Relaxed structures from a DFT study of S on C's site at the C core of the basal 30° Shockley partial in SiC (P63mc)

They can include metastable forms and reference structures, such as a clean host or a free molecule. Learned potentials proposed many of the starting structures, and made any amorphous part.

The defect in the dipole's cell (C447SSi448, charge +1, net moment 1 μB), relaxed in r2SCAN:
896
Lattice="19.1785 -20.1684 -0.681 18.2296 20.1684 0.7312 0 0 12.3107" pbc="T T T"
C 20.712 -0.312 0.019
Si 17.156 0.308 0.043
Si 20.823 -2.201 0.14
C 15.399 -0.332 0.102
Si 11.861 0.259 0.057
C 17.263 -17.957 0.187
Si 20.817 -17.331 0.185
C 20.874 -15.44 0.241
C 20.898 -5.354 0.246
Si 19.108 -4.731 0.235
C 19.055 -2.835 0.167
C 24.433 -2.801 0.189
Si 15.499 -2.226 0.203
Si 26.21 -2.138 0.199
C 15.547 -15.435 0.284
Si 19.103 -14.808 0.255
C 19.134 -12.913 0.288
C 24.489 -12.919 0.306
Si 15.581 -12.29 0.325
Si 20.918 -12.288 0.287
Si 26.277 -12.299 0.348
C 15.591 -10.404 0.327
C 20.929 -10.397 0.301
Si 17.367 -9.774 0.303
Si 22.71 -9.761 0.32
C 17.362 -7.88 0.287
C 22.705 -7.86 0.317
Si 15.583 -7.266 0.303
Si 20.918 -7.245 0.285
C 15.564 -5.378 0.278
Si 13.785 -4.768 0.317
Si 24.474 -4.697 0.28
C 13.748 -2.871 0.282
Si 10.243 -2.319 0.343
C 13.803 -12.904 0.366
C 10.256 -10.391 0.43
C 26.283 -10.399 0.378
Si 12.035 -9.777 0.379
Si 28.066 -9.767 0.447
C 12.031 -7.894 0.361
Si 10.251 -7.29 0.421
Si 26.283 -7.211 0.391
C 10.247 -5.414 0.426
C 26.28 -5.3 0.359
C 28.065 -7.856 0.476
Si 8.475 -4.787 0.497
Si 29.893 -4.699 0.543
C 8.482 -2.904 0.534
C 31.671 -5.352 0.596
C 29.938 -2.803 0.603
Si 4.99 -2.222 0.645
Si 8.634 0.243 0.572
C 3.214 -2.845 0.662
Si 31.751 -2.192 0.689
C 5.064 -0.327 0.738
C 31.878 -0.298 0.835
Si 3.312 0.314 0.768
Si 35.415 0.321 0.834
Si 30.141 0.344 0.91
C 8.741 2.127 0.896
C 3.404 2.204 0.857
Si 6.967 2.806 0.888
Si 5.275 5.349 0.948
C 30.2 2.242 1.026
Si 33.734 2.845 0.959
C 7.057 4.7 0.974
Si 28.48 2.971 1.144
Si 10.68 5.308 1.101
Si 32.013 5.374 1.07
C 10.688 7.213 1.115
Si 12.637 2.88 1.159
C 12.503 4.716 1.25
C 28.49 4.827 1.166
Si 26.711 5.42 1.244
C 26.708 7.298 1.235
Si 12.471 7.857 1.205
Si 28.487 7.903 1.175
C 12.464 9.753 1.216
Si 24.926 10.398 1.23
C 24.927 12.28 1.225
Si 12.471 12.923 1.248
C 25.001 2.252 1.319
C 23.185 4.753 1.328
Si 16.089 5.355 1.335
Si 21.41 5.374 1.349
C 16.055 7.247 1.288
C 21.386 7.265 1.315
Si 17.833 7.879 1.309
Si 23.156 7.897 1.289
C 17.818 9.766 1.295
C 23.149 9.777 1.269
Si 14.248 10.392 1.263
Si 19.598 10.4 1.295
C 14.252 12.29 1.283
C 19.602 12.293 1.301
Si 17.826 12.916 1.309
Si 23.156 12.908 1.271
C 17.85 14.805 1.339
C 23.171 14.792 1.3
Si 16.078 15.438 1.338
Si 21.406 15.431 1.336
Si 25.077 0.352 1.441
C 14.363 2.193 1.427
C 19.715 2.215 1.436
Si 17.934 2.839 1.437
Si 23.229 2.865 1.377
C 17.872 4.726 1.367
C 16.129 17.333 1.398
Si 17.917 17.964 1.414
C 23.345 -0.298 1.532
Si 19.816 0.319 1.543
C 17.997 19.859 1.49
C 18.065 -0.323 1.586
Si 14.466 0.291 1.615
C 19.92 -17.959 1.712
Si 18.157 -17.329 1.734
C 16.397 -2.848 1.742
C 21.732 -2.823 1.701
Si 18.157 -2.214 1.695
Si 23.504 -2.182 1.694
C 12.668 -0.371 1.714
C 18.207 -15.439 1.79
Si 16.44 -14.806 1.823
Si 21.776 -14.813 1.79
C 21.81 -12.914 1.824
Si 18.247 -12.29 1.833
Si 23.596 -12.289 1.844
C 18.257 -10.402 1.84
Si 20.036 -9.768 1.837
C 20.03 -7.872 1.826
Si 18.248 -7.255 1.819
C 18.227 -5.366 1.786
C 23.582 -5.335 1.821
Si 16.445 -4.745 1.799
Si 21.784 -4.719 1.779
C 27.206 -2.722 1.818
Si 12.838 -2.271 1.81
C 16.467 -12.913 1.855
Si 12.922 -12.277 1.916
C 12.926 -10.398 1.909
C 23.605 -10.393 1.865
Si 14.701 -9.775 1.869
Si 25.389 -9.757 1.91
C 14.694 -7.882 1.851
C 25.386 -7.847 1.919
Si 12.913 -7.273 1.888
Si 23.596 -7.23 1.861
C 12.894 -5.383 1.873
Si 11.112 -4.771 1.949
Si 27.19 -4.655 1.904
Si 9.363 -9.777 1.978
C 9.361 -7.899 1.966
Si 7.587 -7.279 2.024
Si 28.964 -7.224 2.033
C 7.595 -5.402 2.046
C 11.067 -2.836 1.959
C 28.974 -5.319 2.051
Si 5.833 -4.751 2.104
Si 7.656 -2.262 2.113
Si 29.051 -2.16 2.144
Si 32.579 -4.722 2.159
C 5.871 -2.855 2.16
C 32.629 -2.826 2.227
Si 2.342 -2.208 2.212
C 7.82 -0.365 2.187
Si 34.428 -2.201 2.264
C 2.413 -0.313 2.286
Si 0.659 0.319 2.31
Si 6.004 0.291 2.266
Si 27.636 0.55 2.35
C 34.517 -0.307 2.362
Si 32.759 0.329 2.4
C 6.09 2.178 2.419
Si 4.313 2.822 2.414
C 29.273 -0.294 2.455
C 32.841 2.219 2.494
Si 9.392 2.844 2.498
C 4.377 4.716 2.476
Si 7.952 5.332 2.543
Si 31.09 2.86 2.566
C 9.753 4.678 2.603
C 31.122 4.75 2.615
C 7.993 7.234 2.574
Si 9.784 7.85 2.645
C 27.62 2.369 2.707
Si 29.369 5.418 2.696
C 29.375 7.296 2.706
C 9.784 9.753 2.676
Si 11.567 10.393 2.745
Si 25.854 2.918 2.828
C 25.828 4.791 2.802
Si 13.414 5.336 2.81
Si 24.057 5.397 2.85
C 13.378 7.228 2.761
C 24.043 7.282 2.825
Si 15.159 7.87 2.815
Si 25.818 7.903 2.78
C 15.144 9.759 2.809
C 20.486 9.771 2.833
C 25.814 9.777 2.761
Si 16.927 10.396 2.831
Si 22.262 10.403 2.812
C 11.568 12.298 2.772
C 16.931 12.291 2.843
C 22.266 12.291 2.813
Si 15.151 12.916 2.831
Si 20.494 12.915 2.84
S 11.561 2.158 2.936
C 22.362 2.229 2.936
C 15.201 4.713 2.879
C 20.532 4.736 2.901
Si 18.754 5.363 2.898
C 18.723 7.256 2.856
Si 20.497 7.886 2.851
C 15.176 14.807 2.861
C 20.514 14.802 2.869
Si 18.746 15.436 2.887
C 18.791 17.33 2.943
C 26.056 -0.248 2.994
C 17.051 2.205 2.986
Si 15.269 2.832 2.965
Si 20.586 2.848 2.96
C 15.411 -0.334 3.146
C 20.704 -0.312 3.101
Si 17.164 0.308 3.101
Si 22.452 0.334 3.052
C 19.053 -2.835 3.247
Si 20.82 -2.201 3.22
C 17.263 -17.957 3.265
Si 20.822 -17.332 3.263
C 20.877 -15.442 3.32
Si 19.104 -14.809 3.333
C 20.897 -5.354 3.325
Si 19.107 -4.731 3.314
C 13.748 -2.878 3.345
C 24.449 -2.788 3.265
Si 15.5 -2.232 3.269
Si 26.238 -2.118 3.283
C 15.548 -15.435 3.361
C 13.803 -12.904 3.443
C 19.135 -12.913 3.367
C 24.49 -12.92 3.384
Si 15.582 -12.29 3.402
Si 20.918 -12.289 3.366
Si 26.279 -12.302 3.431
C 15.591 -10.405 3.401
C 20.929 -10.398 3.379
Si 17.368 -9.774 3.38
Si 22.71 -9.762 3.399
C 12.032 -7.894 3.438
C 17.363 -7.881 3.363
C 22.704 -7.862 3.395
Si 15.584 -7.268 3.38
Si 20.918 -7.245 3.363
C 15.566 -5.38 3.353
C 26.282 -5.3 3.435
Si 13.788 -4.774 3.392
Si 24.48 -4.69 3.357
Si 11.831 -0.001 3.37
C 10.255 -10.39 3.508
C 26.283 -10.401 3.458
Si 12.035 -9.778 3.455
Si 28.067 -9.768 3.525
Si 10.251 -7.293 3.49
Si 26.283 -7.211 3.468
C 10.246 -5.419 3.498
C 28.065 -7.857 3.552
Si 8.469 -4.801 3.586
Si 29.892 -4.7 3.626
C 8.464 -2.924 3.645
Si 10.216 -2.358 3.611
C 31.67 -5.352 3.674
C 3.216 -2.844 3.734
C 29.934 -2.805 3.694
Si 4.993 -2.222 3.716
Si 31.746 -2.188 3.773
C 5.076 -0.327 3.785
Si 3.319 0.312 3.827
Si 8.585 0.255 3.826
C 31.857 -0.294 3.931
Si 35.417 0.321 3.912
C 3.412 2.202 3.937
Si 30.1 0.352 4.005
Si 6.988 2.812 4.003
Si 33.734 2.845 4.036
Si 5.279 5.348 4.034
C 8.768 2.138 4.063
C 30.203 2.24 4.11
C 7.061 4.702 4.065
Si 32.015 5.374 4.147
C 10.209 -0.533 4.194
Si 28.474 2.927 4.231
C 28.485 4.803 4.247
Si 10.695 5.292 4.192
C 10.692 7.203 4.19
Si 26.713 5.415 4.322
C 26.709 7.295 4.313
Si 12.474 7.854 4.283
Si 28.486 7.905 4.253
C 12.464 9.751 4.293
C 23.149 9.777 4.346
Si 14.249 10.391 4.341
Si 24.926 10.399 4.307
C 24.928 12.282 4.302
Si 12.47 12.923 4.325
Si 23.157 12.908 4.347
C 25.001 2.261 4.393
C 12.525 4.699 4.354
C 17.873 4.724 4.447
C 23.185 4.754 4.404
Si 16.091 5.353 4.42
Si 21.41 5.374 4.426
C 16.055 7.246 4.367
C 21.385 7.265 4.392
Si 17.833 7.879 4.387
Si 23.156 7.897 4.365
C 17.819 9.766 4.373
Si 19.598 10.4 4.373
C 14.251 12.29 4.36
C 19.602 12.293 4.379
Si 17.826 12.916 4.387
C 17.85 14.805 4.416
C 23.172 14.793 4.373
Si 16.079 15.438 4.415
Si 21.406 15.431 4.411
Si 25.116 0.369 4.501
C 14.437 2.181 4.54
C 19.714 2.214 4.515
Si 17.933 2.836 4.519
Si 23.23 2.866 4.452
C 16.129 17.333 4.475
Si 17.918 17.964 4.492
C 23.366 -0.29 4.592
Si 19.807 0.319 4.624
C 17.998 19.858 4.569
C 18.048 -0.321 4.667
Si 14.572 0.279 4.693
Si 12.723 2.873 4.666
C 19.923 -17.961 4.79
Si 18.158 -17.33 4.812
C 16.387 -2.845 4.822
C 21.736 -2.82 4.776
Si 18.151 -2.212 4.774
Si 23.509 -2.175 4.766
C 12.884 -0.409 4.808
C 18.208 -15.44 4.868
Si 16.44 -14.806 4.901
Si 21.777 -14.811 4.869
C 16.466 -12.912 4.933
C 21.811 -12.913 4.902
Si 18.247 -12.291 4.911
Si 23.598 -12.292 4.924
C 18.257 -10.402 4.918
C 23.606 -10.395 4.944
Si 14.706 -9.781 4.947
Si 20.036 -9.769 4.915
C 14.706 -7.896 4.929
C 20.029 -7.872 4.904
Si 18.247 -7.256 4.897
Si 23.597 -7.23 4.937
C 18.224 -5.365 4.864
C 23.583 -5.335 4.895
Si 16.44 -4.744 4.879
Si 21.786 -4.717 4.855
C 27.197 -2.732 4.899
Si 12.89 -2.312 4.912
Si 12.922 -12.276 4.993
C 12.927 -10.397 4.987
Si 25.389 -9.758 4.988
C 9.363 -7.892 5.045
C 25.387 -7.847 4.996
Si 12.931 -7.295 4.967
C 12.93 -5.424 4.954
Si 11.153 -4.853 5.028
Si 27.188 -4.658 4.982
C 11.17 -3.021 5.034
Si 9.364 -9.774 5.056
Si 7.586 -7.282 5.104
Si 28.963 -7.226 5.11
C 7.587 -5.408 5.128
C 28.972 -5.323 5.129
Si 5.824 -4.758 5.184
Si 32.581 -4.724 5.236
C 5.84 -2.87 5.24
Si 7.595 -2.255 5.2
Si 29.021 -2.148 5.223
C 32.634 -2.829 5.302
Si 2.349 -2.209 5.29
Si 34.43 -2.201 5.341
C 7.615 -0.358 5.286
C 2.431 -0.314 5.363
C 34.523 -0.307 5.437
Si 0.667 0.317 5.388
Si 5.92 0.302 5.358
C 29.16 -0.263 5.516
Si 32.77 0.33 5.469
C 6.08 2.187 5.51
Si 4.312 2.832 5.499
C 32.844 2.22 5.571
Si 31.093 2.863 5.64
C 4.375 4.72 5.556
Si 7.99 5.31 5.622
Si 9.797 2.747 5.66
C 9.795 4.649 5.691
C 31.124 4.751 5.692
C 8.006 7.22 5.652
Si 9.79 7.847 5.723
C 27.591 2.372 5.78
Si 29.37 5.42 5.765
C 13.381 7.239 5.844
C 29.375 7.297 5.78
C 9.786 9.752 5.752
C 25.815 9.779 5.839
Si 11.567 10.393 5.822
C 11.568 12.298 5.849
C 10.252 -0.524 5.91
Si 25.839 2.929 5.903
C 25.822 4.798 5.881
Si 13.416 5.35 5.91
Si 24.054 5.401 5.927
C 18.725 7.256 5.933
C 24.042 7.285 5.903
Si 15.162 7.873 5.894
Si 20.498 7.886 5.929
Si 25.818 7.904 5.857
C 15.145 9.761 5.887
C 20.487 9.771 5.91
Si 16.928 10.397 5.909
Si 22.263 10.403 5.89
C 16.931 12.292 5.921
C 22.268 12.292 5.89
Si 15.152 12.916 5.909
Si 20.494 12.916 5.918
C 15.177 14.806 5.939
C 20.516 14.803 5.947
C 25.949 -0.286 6.05
C 11.663 2.145 5.993
C 22.366 2.229 6.013
Si 20.589 2.847 6.039
C 15.207 4.717 5.967
C 20.534 4.736 5.978
Si 18.756 5.363 5.977
Si 18.747 15.437 5.964
C 18.794 17.331 6.02
Si 22.464 0.335 6.12
Si 27.59 0.554 6.143
C 17.07 2.204 6.082
Si 15.294 2.83 6.078
C 20.712 -0.312 6.174
Si 11.879 0.248 6.24
Si 17.166 0.308 6.206
C 17.261 -17.958 6.342
Si 20.821 -17.333 6.342
C 19.055 -2.835 6.323
C 24.433 -2.8 6.344
Si 20.823 -2.201 6.295
C 15.412 -0.336 6.267
C 15.547 -15.435 6.439
C 20.877 -15.442 6.398
Si 19.104 -14.809 6.411
C 19.135 -12.914 6.444
Si 20.919 -12.289 6.443
C 17.363 -7.881 6.443
Si 20.918 -7.245 6.44
C 15.567 -5.381 6.435
C 20.898 -5.354 6.401
Si 19.108 -4.731 6.39
Si 24.474 -4.697 6.435
Si 15.504 -2.229 6.366
Si 26.21 -2.138 6.355
C 13.802 -12.904 6.521
C 24.497 -12.927 6.462
Si 15.581 -12.29 6.481
C 15.591 -10.405 6.482
C 20.929 -10.398 6.456
C 26.285 -10.404 6.535
Si 12.035 -9.778 6.534
Si 17.368 -9.775 6.458
Si 22.71 -9.762 6.476
C 12.032 -7.895 6.517
C 22.705 -7.861 6.472
Si 15.585 -7.267 6.459
Si 26.283 -7.211 6.546
C 26.28 -5.3 6.514
Si 13.788 -4.773 6.481
C 13.754 -2.88 6.455
Si 10.249 -2.33 6.507
C 10.256 -10.391 6.586
Si 28.068 -9.768 6.602
C 28.065 -7.857 6.63
Si 10.251 -7.292 6.578
C 10.248 -5.418 6.585
Si 8.476 -4.79 6.654
Si 29.893 -4.699 6.698
C 8.486 -2.908 6.691
Si 8.661 0.244 6.741
C 31.671 -5.351 6.751
C 3.215 -2.845 6.817
C 29.938 -2.803 6.759
Si 4.991 -2.223 6.803
Si 31.751 -2.192 6.844
C 5.068 -0.329 6.894
Si 3.316 0.312 6.924
C 31.877 -0.298 6.99
Si 35.414 0.321 6.989
C 3.411 2.201 7.017
Si 30.141 0.344 7.065
C 8.848 2.111 7.116
Si 7.04 2.788 7.072
Si 33.733 2.845 7.114
C 7.084 4.683 7.137
Si 5.293 5.338 7.108
C 30.2 2.242 7.181
Si 32.013 5.373 7.225
Si 7.106 7.86 7.187
Si 28.48 2.971 7.299
C 28.489 4.827 7.321
Si 10.7 5.298 7.271
C 10.692 7.21 7.272
Si 28.487 7.903 7.331
C 12.505 4.686 7.425
Si 26.71 5.42 7.399
C 16.058 7.25 7.446
C 26.707 7.298 7.39
Si 12.473 7.86 7.363
Si 23.156 7.897 7.444
C 12.464 9.755 7.372
C 23.149 9.777 7.424
Si 14.249 10.393 7.419
Si 24.926 10.398 7.386
C 14.252 12.291 7.438
C 24.927 12.28 7.382
Si 12.471 12.924 7.403
Si 23.156 12.908 7.427
C 25.001 2.252 7.475
Si 12.544 2.791 7.546
Si 23.23 2.865 7.533
C 17.878 4.728 7.527
C 23.186 4.753 7.483
Si 16.095 5.358 7.499
Si 21.411 5.374 7.505
C 21.386 7.265 7.47
Si 17.835 7.88 7.466
C 17.82 9.767 7.451
Si 19.598 10.401 7.45
C 19.603 12.293 7.456
Si 17.827 12.917 7.464
C 17.85 14.805 7.494
C 23.171 14.791 7.456
Si 16.078 15.438 7.493
Si 21.406 15.431 7.491
Si 25.077 0.352 7.596
C 14.361 2.188 7.601
C 19.722 2.215 7.597
Si 17.944 2.84 7.603
C 16.128 17.333 7.553
Si 17.917 17.963 7.569
C 17.996 19.858 7.645
C 18.069 -0.324 7.746
C 23.346 -0.298 7.687
Si 19.819 0.319 7.702
Si 23.504 -2.182 7.849
Si 14.467 0.295 7.778
C 19.917 -17.96 7.866
Si 18.155 -17.329 7.888
C 18.207 -15.44 7.944
Si 21.781 -14.815 7.945
C 18.228 -5.366 7.941
Si 21.784 -4.719 7.934
C 16.401 -2.85 7.901
C 21.732 -2.823 7.856
Si 18.159 -2.214 7.853
C 12.674 -0.359 7.873
Si 16.439 -14.806 7.978
C 16.466 -12.913 8.01
C 21.813 -12.916 7.979
Si 18.247 -12.291 7.988
Si 23.6 -12.293 7.999
C 18.257 -10.402 7.995
C 23.606 -10.396 8.02
Si 14.701 -9.775 8.025
Si 20.036 -9.768 7.992
C 14.694 -7.883 8.007
C 20.03 -7.872 7.981
Si 12.913 -7.273 8.045
Si 18.249 -7.256 7.975
Si 23.596 -7.23 8.016
C 12.894 -5.385 8.032
C 23.582 -5.335 7.976
Si 16.446 -4.745 7.957
C 27.206 -2.722 7.973
Si 12.834 -2.245 7.981
Si 12.922 -12.277 8.071
C 12.926 -10.399 8.065
Si 9.363 -9.777 8.134
Si 25.39 -9.759 8.064
C 9.361 -7.9 8.122
C 25.386 -7.848 8.073
Si 11.114 -4.766 8.107
Si 27.19 -4.654 8.059
C 11.07 -2.836 8.117
Si 7.587 -7.279 8.181
Si 28.963 -7.223 8.187
C 7.596 -5.401 8.203
C 28.974 -5.319 8.206
Si 5.834 -4.752 8.26
Si 32.579 -4.722 8.314
C 5.873 -2.857 8.316
Si 7.66 -2.261 8.271
Si 29.051 -2.16 8.299
C 7.822 -0.368 8.342
C 32.629 -2.826 8.382
Si 2.341 -2.209 8.367
Si 34.428 -2.201 8.42
C 2.411 -0.315 8.44
Si 6.014 0.287 8.421
C 34.516 -0.307 8.517
Si 0.657 0.318 8.464
Si 27.636 0.55 8.505
C 29.273 -0.294 8.61
Si 32.758 0.329 8.556
C 6.114 2.174 8.578
C 32.84 2.219 8.649
Si 4.328 2.82 8.569
C 4.385 4.713 8.631
Si 31.089 2.86 8.722
Si 7.992 5.309 8.701
C 8.005 7.22 8.731
Si 9.771 2.73 8.751
C 9.789 4.644 8.769
C 31.122 4.75 8.771
Si 9.789 7.851 8.8
C 9.785 9.754 8.831
C 27.621 2.369 8.863
Si 29.368 5.418 8.852
C 13.379 7.235 8.917
C 29.375 7.295 8.861
Si 25.818 7.903 8.936
C 25.814 9.777 8.917
Si 11.566 10.396 8.9
C 11.568 12.301 8.927
Si 25.854 2.918 8.984
C 15.2 4.717 9.035
C 25.828 4.791 8.957
Si 13.404 5.338 8.96
Si 24.057 5.397 9.005
C 18.726 7.257 9.012
C 24.044 7.282 8.98
Si 15.159 7.872 8.97
Si 20.498 7.887 9.007
C 15.145 9.762 8.964
C 20.487 9.772 8.988
Si 16.927 10.397 8.987
Si 22.263 10.403 8.968
C 16.931 12.292 8.999
C 22.266 12.291 8.968
Si 15.151 12.917 8.986
Si 20.494 12.915 8.995
C 15.176 14.808 9.017
C 20.514 14.802 9.025
Si 18.745 15.436 9.042
C 26.056 -0.248 9.149
C 11.606 2.132 9.058
C 17.051 2.206 9.146
C 22.365 2.229 9.093
Si 15.259 2.828 9.122
Si 20.591 2.849 9.118
C 20.535 4.737 9.057
Si 18.758 5.365 9.055
C 18.79 17.329 9.098
Si 22.453 0.335 9.209
C 15.412 -0.337 9.305
C 20.706 -0.313 9.258
Si 17.161 0.309 9.259
C 17.262 -17.957 9.419
Si 20.818 -17.332 9.414
C 19.055 -2.836 9.404
C 24.449 -2.788 9.42
Si 15.499 -2.228 9.427
Si 20.821 -2.201 9.376
Si 26.238 -2.118 9.438
C 15.547 -15.435 9.516
C 20.875 -15.442 9.473
Si 19.103 -14.809 9.487
C 19.135 -12.913 9.521
C 24.493 -12.922 9.54
Si 20.918 -12.289 9.519
C 20.929 -10.398 9.533
Si 17.367 -9.774 9.535
C 17.362 -7.88 9.519
C 22.704 -7.862 9.55
Si 15.583 -7.265 9.536
Si 20.918 -7.245 9.518
C 15.564 -5.378 9.509
C 20.897 -5.354 9.48
Si 13.785 -4.765 9.548
Si 19.108 -4.732 9.469
Si 24.48 -4.69 9.512
C 13.747 -2.87 9.502
Si 11.793 0.251 9.467
C 13.803 -12.904 9.599
Si 15.582 -12.29 9.557
C 15.591 -10.404 9.557
C 26.284 -10.403 9.612
Si 12.035 -9.778 9.611
Si 22.71 -9.762 9.553
C 12.032 -7.895 9.594
Si 10.251 -7.29 9.646
Si 26.283 -7.211 9.622
C 26.282 -5.3 9.59
C 10.255 -10.39 9.664
Si 28.067 -9.766 9.679
C 28.065 -7.856 9.707
C 10.246 -5.417 9.654
Si 8.473 -4.793 9.742
C 31.67 -5.351 9.83
Si 29.892 -4.7 9.781
C 8.473 -2.916 9.801
C 29.934 -2.804 9.849
Si 10.226 -2.318 9.76
C 3.215 -2.845 9.889
Si 4.991 -2.223 9.87
Si 31.746 -2.188 9.929
C 5.071 -0.328 9.935
Si 3.315 0.312 9.978
Si 8.585 0.262 9.985
C 31.858 -0.294 10.087
Si 35.417 0.321 10.067
C 3.406 2.202 10.083
Si 30.1 0.352 10.161
C 8.796 2.14 10.211
Si 7.013 2.806 10.154
Si 33.733 2.845 10.191
C 7.07 4.696 10.215
Si 5.285 5.345 10.187
C 10.214 -0.502 10.32
C 30.203 2.24 10.265
Si 10.695 5.304 10.338
Si 32.014 5.374 10.303
C 10.69 7.213 10.348
Si 7.104 7.863 10.264
Si 28.474 2.927 10.386
C 28.485 4.803 10.402
Si 12.471 7.861 10.434
Si 28.486 7.905 10.409
C 12.463 9.756 10.448
C 25.002 2.261 10.549
C 12.504 4.692 10.486
Si 26.713 5.415 10.478
C 16.057 7.249 10.521
C 21.386 7.266 10.548
C 26.709 7.295 10.468
Si 17.834 7.88 10.543
Si 23.156 7.898 10.521
C 17.819 9.767 10.528
C 23.15 9.777 10.501
Si 14.249 10.394 10.496
Si 19.598 10.401 10.528
Si 24.926 10.399 10.463
C 14.252 12.292 10.515
C 19.602 12.293 10.534
C 24.928 12.282 10.458
Si 12.47 12.924 10.481
Si 17.827 12.916 10.542
Si 23.157 12.908 10.502
C 23.171 14.792 10.529
Si 12.542 2.801 10.561
Si 23.231 2.866 10.608
C 17.873 4.726 10.601
C 23.186 4.754 10.56
Si 16.09 5.356 10.567
Si 21.411 5.375 10.582
C 17.85 14.805 10.572
Si 16.078 15.438 10.571
Si 21.406 15.431 10.566
C 16.129 17.333 10.631
Si 17.917 17.963 10.647
C 23.367 -0.29 10.748
Si 25.117 0.369 10.657
C 14.363 2.192 10.663
C 19.715 2.214 10.671
Si 17.934 2.837 10.669
C 17.997 19.858 10.724
C 18.048 -0.322 10.823
Si 14.543 0.294 10.833
Si 19.806 0.319 10.779
C 19.921 -17.96 10.943
C 21.737 -2.821 10.931
Si 18.15 -2.212 10.929
Si 23.509 -2.175 10.922
C 12.85 -0.368 10.927
Si 18.157 -17.33 10.966
C 18.207 -15.44 11.022
Si 21.772 -14.809 11.021
C 18.224 -5.365 11.019
Si 16.44 -4.742 11.033
Si 21.786 -4.717 11.011
C 16.388 -2.845 10.977
Si 12.875 -2.268 11.047
Si 16.439 -14.806 11.055
C 16.466 -12.912 11.088
C 21.808 -12.912 11.056
Si 12.922 -12.276 11.148
Si 18.246 -12.29 11.066
Si 23.596 -12.289 11.076
C 12.927 -10.397 11.142
C 18.257 -10.401 11.073
C 23.605 -10.394 11.098
Si 14.706 -9.78 11.102
Si 20.036 -9.768 11.07
Si 25.389 -9.756 11.141
C 14.704 -7.895 11.084
C 20.029 -7.872 11.059
Si 12.929 -7.291 11.121
Si 18.246 -7.255 11.052
Si 23.597 -7.23 11.092
C 12.926 -5.421 11.106
C 23.583 -5.335 11.051
Si 27.188 -4.658 11.137
C 27.197 -2.732 11.054
Si 9.364 -9.773 11.212
C 9.363 -7.891 11.2
C 25.387 -7.846 11.15
Si 11.153 -4.84 11.179
C 11.166 -3.006 11.185
Si 7.586 -7.279 11.259
Si 28.963 -7.225 11.266
C 7.587 -5.405 11.282
C 28.972 -5.323 11.284
Si 5.824 -4.757 11.338
Si 7.592 -2.254 11.35
Si 32.581 -4.723 11.391
C 5.838 -2.87 11.394
Si 2.348 -2.209 11.444
Si 29.021 -2.148 11.379
C 7.599 -0.357 11.436
C 32.634 -2.829 11.457
Si 34.43 -2.201 11.496
C 2.43 -0.313 11.517
Si 0.666 0.318 11.542
Si 5.908 0.304 11.507
C 34.523 -0.307 11.593
Si 32.77 0.33 11.624
C 6.055 2.191 11.641
Si 4.297 2.835 11.64
C 29.16 -0.263 11.671
C 32.844 2.22 11.727
C 4.368 4.724 11.706
Si 9.762 2.754 11.801
Si 31.094 2.863 11.796
C 9.784 4.657 11.842
C 31.124 4.751 11.847
Si 7.979 5.318 11.775
C 8.002 7.226 11.809
C 27.592 2.372 11.936
Si 29.37 5.42 11.921
C 29.376 7.297 11.936
Si 9.786 7.854 11.876
C 9.785 9.756 11.909
C 25.823 4.798 12.037
Si 13.409 5.354 12.018
C 13.378 7.241 11.991
Si 15.161 7.874 12.046
Si 25.818 7.904 12.013
C 15.145 9.762 12.042
C 25.815 9.779 11.994
Si 11.567 10.395 11.977
Si 22.263 10.403 12.045
C 11.568 12.299 12.005
C 22.267 12.292 12.046
C 10.233 -0.507 12.063
C 11.625 2.156 12.097
Si 25.84 2.929 12.059
C 15.197 4.717 12.11
C 20.534 4.736 12.133
Si 18.755 5.364 12.13
Si 24.054 5.401 12.083
C 18.724 7.256 12.089
C 24.043 7.285 12.058
Si 20.498 7.886 12.084
C 20.487 9.772 12.066
Si 16.927 10.397 12.064
C 16.931 12.292 12.076
Si 15.152 12.916 12.064
Si 20.494 12.916 12.073
C 15.177 14.806 12.094
C 20.515 14.803 12.102
Si 18.747 15.437 12.12
C 25.949 -0.286 12.205
C 17.051 2.205 12.221
C 22.366 2.229 12.169
Si 15.27 2.829 12.179
Si 20.589 2.848 12.193
C 18.794 17.331 12.175
Si 22.464 0.335 12.275
Si 27.591 0.554 12.299
